Relaxed structures: R-3m RbPrSe2(0001) on R-3 BiI3(0001)

6 cells of RbPrSe2(0001) on 2 of BiI3(0001), with [1-100] along [1-210]; the film is strained by −0.3% and −0.3% in the plane and +0.4% along its normal. The learned potential PET-MAD placed the film on the substrate, for up to three pairs of terminations. DFT then relaxed up to 6 Å on each side of the interface, with the rest of the substrate held and the rest of the film rigid, and the same atoms of each slab alone.

The interface (12 Bi, 36 I, 18 Pr, 18 Rb and 36 Se atoms), relaxed in r2SCAN+rVV10:
120
Lattice="7.5586 0 0 0 13.0918 0 0 0 57.6" pbc="T T F"
I 1.249 2.19 7.125
I 5.051 4.368 7.127
I 1.258 6.533 7.126
I 5.028 8.736 7.125
I 1.272 10.914 7.127
I 5.038 13.079 7.126
Bi 0.001 -0.001 8.921
Bi 0.002 4.367 8.922
Bi 3.78 6.545 8.921
Bi 3.782 10.913 8.922
I 6.317 2.172 10.72
I 2.523 4.38 10.721
I 6.283 6.534 10.725
I 2.538 8.717 10.72
I 6.303 10.926 10.721
I 2.503 13.08 10.725
I 5.023 0.017 14.003
I 1.283 2.187 14.003
I 5.032 4.341 14.003
I 1.244 6.563 14.003
I 5.062 8.733 14.003
I 1.252 10.887 14.003
Bi 3.779 2.182 15.818
Bi 0 4.364 15.797
Bi 0 8.728 15.818
Bi 3.779 10.91 15.797
I 6.306 2.204 17.611
I 2.496 4.359 17.611
I 6.315 6.528 17.611
I 2.527 8.75 17.611
I 6.276 10.905 17.611
I 2.535 13.074 17.611
I 5.061 0.036 20.885
I 1.263 2.218 20.885
I 5.015 4.383 20.91
I 1.28 6.53 20.894
I 5.031 8.723 20.881
I 1.28 10.934 20.857
Bi 0.023 0.021 22.637
Bi 0.022 8.766 22.627
Bi 3.752 2.208 22.685
Bi 3.748 6.571 22.688
I 6.212 10.951 24.418
I 2.514 0.015 24.498
I 6.293 2.215 24.456
I 6.305 6.602 24.462
I 2.495 8.791 24.483
I 2.651 4.397 24.591
Rb 7.51 0.043 27.274
Rb 7.516 4.416 27.264
Rb 7.51 8.793 27.275
Se 1.229 2.237 29.329
Se 5.022 4.419 29.349
Se 1.229 6.6 29.329
Se 1.231 10.965 29.338
Se 5.018 0.053 29.355
Se 5.018 8.786 29.355
Pr 2.517 0.056 30.928
Pr 2.518 4.419 30.923
Pr 2.517 8.781 30.928
Pr 6.257 2.238 30.965
Pr 6.257 6.6 30.965
Pr 6.256 10.965 30.971
Se 7.552 0.057 32.593
Se 3.741 2.239 32.586
Se 7.553 4.419 32.59
Se 3.741 6.599 32.586
Se 7.552 8.781 32.592
Se 3.739 10.965 32.589
Rb 5.016 0.055 34.917
Rb 1.237 2.237 34.917
Rb 5.016 4.419 34.917
Rb 1.237 6.601 34.917
Rb 5.016 8.783 34.917
Rb 1.237 10.965 34.917
Se 2.497 0.055 37.264
Se 6.276 2.237 37.264
Se 2.497 4.419 37.264
Se 6.276 6.601 37.264
Se 2.497 8.783 37.264
Se 6.276 10.965 37.264
Pr 7.536 0.055 38.892
Pr 3.756 2.237 38.892
Pr 7.536 4.419 38.892
Pr 3.756 6.601 38.892
Pr 7.536 8.783 38.892
Pr 3.756 10.965 38.892
Se 5.016 0.055 40.521
Se 1.237 2.237 40.521
Se 5.016 4.419 40.521
Se 1.237 6.601 40.521
Se 5.016 8.783 40.521
Se 1.237 10.965 40.521
Rb 2.497 0.055 42.867
Rb 6.276 2.237 42.867
Rb 2.497 4.419 42.867
Rb 6.276 6.601 42.867
Rb 2.497 8.783 42.867
Rb 6.276 10.965 42.867
Se 7.536 0.055 45.214
Se 3.756 2.237 45.214
Se 7.536 4.419 45.214
Se 3.756 6.601 45.214
Se 7.536 8.783 45.214
Se 3.756 10.965 45.214
Pr 1.258 2.236 46.848
Pr 1.258 6.599 46.848
Pr 1.258 10.963 46.848
Pr 4.994 0.053 46.877
Pr 4.994 4.417 46.877
Pr 4.994 8.781 46.877
Se 2.502 0.054 48.485
Se 6.28 2.235 48.516
Se 2.502 4.418 48.485
Se 6.28 6.599 48.516
Se 2.502 8.782 48.485
Se 6.28 10.963 48.516
Rb -0.001 0.049 50.545
Rb -0.001 4.413 50.545
Rb -0.001 8.777 50.545

The strained slab of R-3m RbPrSe2(0001) alone (18 Pr, 18 Rb and 36 Se atoms), relaxed in r2SCAN+rVV10:
72
Lattice="7.5586 0 0 0 13.0918 0 0 0 38.4" pbc="T T F"
Rb 7.511 0.059 7.613
Rb 7.508 4.426 7.613
Rb 7.512 8.789 7.614
Se 5.026 0.06 9.633
Se 1.235 2.242 9.596
Se 5.025 4.424 9.633
Se 1.235 6.606 9.597
Se 5.026 8.788 9.633
Se 1.235 10.97 9.597
Pr 2.527 0.06 11.221
Pr 2.527 4.424 11.221
Pr 2.527 8.788 11.221
Pr 6.26 2.242 11.267
Pr 6.26 6.606 11.268
Pr 6.26 10.97 11.268
Se 0.005 0.06 12.872
Se 3.742 2.242 12.868
Se 0.005 4.424 12.873
Se 3.742 6.606 12.869
Se 0.005 8.788 12.873
Se 3.742 10.97 12.869
Rb 5.023 0.059 15.211
Rb 1.244 2.241 15.211
Rb 5.023 4.423 15.211
Rb 1.244 6.605 15.211
Rb 5.023 8.787 15.211
Rb 1.244 10.969 15.211
Se 2.504 0.059 17.558
Se 6.283 2.241 17.558
Se 2.504 4.423 17.558
Se 6.283 6.605 17.558
Se 2.504 8.787 17.558
Se 6.283 10.969 17.558
Pr 7.543 0.059 19.186
Pr 3.764 2.241 19.186
Pr 7.543 4.423 19.186
Pr 3.764 6.605 19.186
Pr 7.543 8.787 19.186
Pr 3.764 10.969 19.186
Se 5.023 0.059 20.815
Se 1.244 2.241 20.815
Se 5.023 4.423 20.815
Se 1.244 6.605 20.815
Se 5.023 8.787 20.815
Se 1.244 10.969 20.815
Rb 2.504 0.059 23.161
Rb 6.283 2.241 23.161
Rb 2.504 4.423 23.161
Rb 6.283 6.605 23.161
Rb 2.504 8.787 23.161
Rb 6.283 10.969 23.161
Se 7.543 0.059 25.508
Se 3.764 2.241 25.508
Se 7.543 4.423 25.508
Se 3.764 6.605 25.508
Se 7.543 8.787 25.508
Se 3.764 10.969 25.508
Pr 1.265 2.24 27.142
Pr 1.265 6.604 27.142
Pr 1.265 10.968 27.142
Pr 5.001 0.057 27.171
Pr 5.001 4.421 27.171
Pr 5.001 8.785 27.171
Se 2.509 0.058 28.779
Se 6.287 2.24 28.81
Se 2.509 4.422 28.779
Se 6.287 6.604 28.81
Se 2.509 8.786 28.779
Se 6.287 10.967 28.81
Rb 0.006 0.053 30.839
Rb 0.006 4.417 30.839
Rb 0.006 8.781 30.839
